Relaxed structures: Al0.1875Ga0.8125As0.6875Sb0.3125/Al0.125Ga0.875As0.5Sb0.5 on InP(001)

Each layer is strained to the substrate's lattice, and an alloy is one quasirandom cell.

A superlattice of the two layers (Al7As32Ga41Sb16), relaxed in r2SCAN:
96
Lattice="8.3226 0 0 0 8.3226 0 0 0 34.805" pbc="T T T"
Ga 4.156 4.167 0.724
Al 0.089 8.226 0.714
Ga 4.101 8.32 0.657
Ga 0.006 4.234 0.78
As 2.107 8.313 2.117
As 2.098 4.175 2.15
As 6.226 4.178 2.16
Sb 6.23 8.318 2.178
Ga 2.089 2.071 3.524
Ga 2.103 6.257 3.534
Ga 6.235 2.18 3.631
Ga 6.22 6.154 3.642
As 0.034 2.083 4.949
As 0.03 6.243 4.941
As 4.13 2.091 4.989
As 4.13 6.239 4.98
Ga 0.096 4.168 6.295
Ga 4.058 4.184 6.346
Al 0.009 8.319 6.346
Ga 4.158 8.305 6.39
As 2.056 4.187 7.767
Sb 6.258 4.171 7.795
As 2.06 8.303 7.766
As 6.268 8.302 7.774
Al 2.074 2.097 9.086
Ga 6.243 1.971 9.237
Ga 2.009 6.229 9.201
Ga 6.341 6.338 9.306
Sb 0.044 2.08 10.746
As 0.05 6.243 10.742
Sb 4.114 2.083 10.754
Sb 4.137 6.25 10.758
Al 0.139 8.219 12.217
Ga 4.016 0.002 12.32
Ga 0.003 4.247 12.264
Ga 4.165 4.169 12.358
As 2.061 4.181 13.716
As 6.265 4.183 13.719
Sb 6.256 8.309 13.67
As 2.046 8.306 13.78
Ga 2.054 2.107 15.134
Ga 6.261 2.15 15.151
Ga 2.067 6.219 15.154
Ga 6.25 6.179 15.176
As 4.163 2.094 16.509
As 4.163 6.229 16.516
As 8.313 2.091 16.557
As 8.316 6.232 16.565
Al 8.315 0.001 17.943
Ga 4.216 4.174 17.885
Ga 8.256 4.159 17.931
Ga 4.167 8.308 17.901
As 6.218 4.171 19.332
As 2.096 8.307 19.315
As 6.225 8.315 19.308
Sb 2.095 4.163 19.415
Ga 6.171 2.073 20.688
Ga 6.229 6.254 20.741
Ga 2.174 1.945 20.806
Ga 2.087 6.362 20.856
As 4.206 2.036 22.192
Sb 8.299 2.047 22.246
As 4.193 6.279 22.192
As 8.285 6.292 22.191
Ga 4.167 4.158 23.522
Ga 8.321 4.291 23.633
Ga 4.255 8.316 23.637
Ga 8.21 8.208 23.749
Sb 2.118 4.205 25.173
Sb 6.206 4.188 25.168
Sb 2.105 8.286 25.188
As 6.196 8.275 25.166
Ga 6.239 1.96 26.589
Ga 2.074 2.086 26.713
Al 6.128 6.358 26.71
Ga 2.201 6.245 26.832
Sb 8.275 2.033 28.249
Sb 4.201 2.053 28.236
As 4.211 6.295 28.259
Sb 8.293 6.284 28.252
Ga 4.284 4.274 29.666
Ga 8.18 4.162 29.769
Ga 4.164 8.233 29.805
Al 0.002 8.313 29.936
Sb 2.108 4.185 31.136
As 6.193 4.196 31.234
As 2.123 8.283 31.261
As 6.203 8.292 31.257
Ga 2.205 2.028 32.616
Ga 6.125 2.084 32.593
Ga 6.225 6.241 32.698
Ga 2.091 6.274 32.725
Sb 0.005 2.09 34.052
As 4.16 2.088 34.099
As 0.002 6.225 34.1
As 4.155 6.233 34.11
